Computed properties of Ti2Cr2AlGa11 (Fmm2)

Ti2Cr2AlGa11 was built from HfCrAl6 (P4/mmm; itself a constructed crystal) by replacing Hf by Ti, then replacing 91.7% of the Al by Ga in an ordered pattern.

The geometry is from PBEsol (GPAW, 550 eV cutoff) under symmetry constraints. Single-point runs followed with r2SCAN (VASP). Values from the machine-learned potential MACE-MPA-0 follow a separate relaxation.

Computing times, on virtual CPUs of a shared Intel Xeon server
Method | k-points | One run
PBEsol (GPAW) | 6×6×6 | 9.3 min on 8 CPUs
r2SCAN (VASP) | 6×6×6 | not given
MACE-MPA-0 | n/a | under 1 s on 1 CPU
PBEsol+DMFT (w2dynamics) | 8×8×8 | not given
One run is the wall time to compute the 16-atom cell from scratch, at fixed geometry with those k-points, plus any analysis of its bands, orbitals and charges, which differs between methods. DMFT's k-points and times are for primitive cells, which can have fewer atoms, and one run covers its bands and all the iterations of its loop.

The density of states is a broadened average over interpolated bands, and can be 20% or more from the value at the Fermi level itself. The spins were started parallel, and another order may lie lower.

The crystal is orthorhombic, Fmm2 (No. 42), with a = 7.485 Å, b = 7.495 Å, c = 16.887 Å. Its sites are Ga 8c (0, 0.251, 0.4997), 8d (0.252, 0, 0.2510), 8b (1/4, 1/4, 0.3777), 8b (1/4, 1/4, 0.1221), 4a (0, 0, 0.3778), 4a (0, 0, 0.6217), 4a (0, 0, 0.1226); Al 4a (0, 0, 0.8785); Cr 8d (0.249, 0, 0.4996); Ti 8c (0, 0.249, 0.2495).

At 0 K, MACE-MPA-0 finds no imaginary vibration in a supercell of 64 atoms. Its PBEsol energy of mixing from TiCrAl6 and TiCrGa6 in the P4/mmm structure is −4 meV/atom.

Property | Method and value
Formation energy (eV/atom) | MACE-MPA-0 gives −0.180
Spin moment per atom (μB) | PBEsol gives 0.22, r2SCAN gives 0.29
Volume per atom (Å³) | PBEsol gives 14.80, MACE-MPA-0 gives 15.35
Bulk modulus (GPa) | MACE-MPA-0 gives 97
Density of states within 0.4 eV of E_F (states/eV per atom) | PBEsol gives 0.40, r2SCAN gives 0.32

It has no band gap in PBEsol, and the states at the Fermi level are mainly Cr d and Ti d. Dynamical mean-field theory (PBEsol+DMFT in w2dynamics; U = 4.5 eV and J = 0.7 eV on Cr d; U = 3.7 eV and J = 0.57 eV on Ti d) describes the paramagnet at 600 K. Such results depend on U and J. The paramagnet is a bad metal, in which d electrons of Cr scatter too strongly to form quasiparticles, so it has no mass enhancement. It has unscreened d moments of up to 1.9 μB.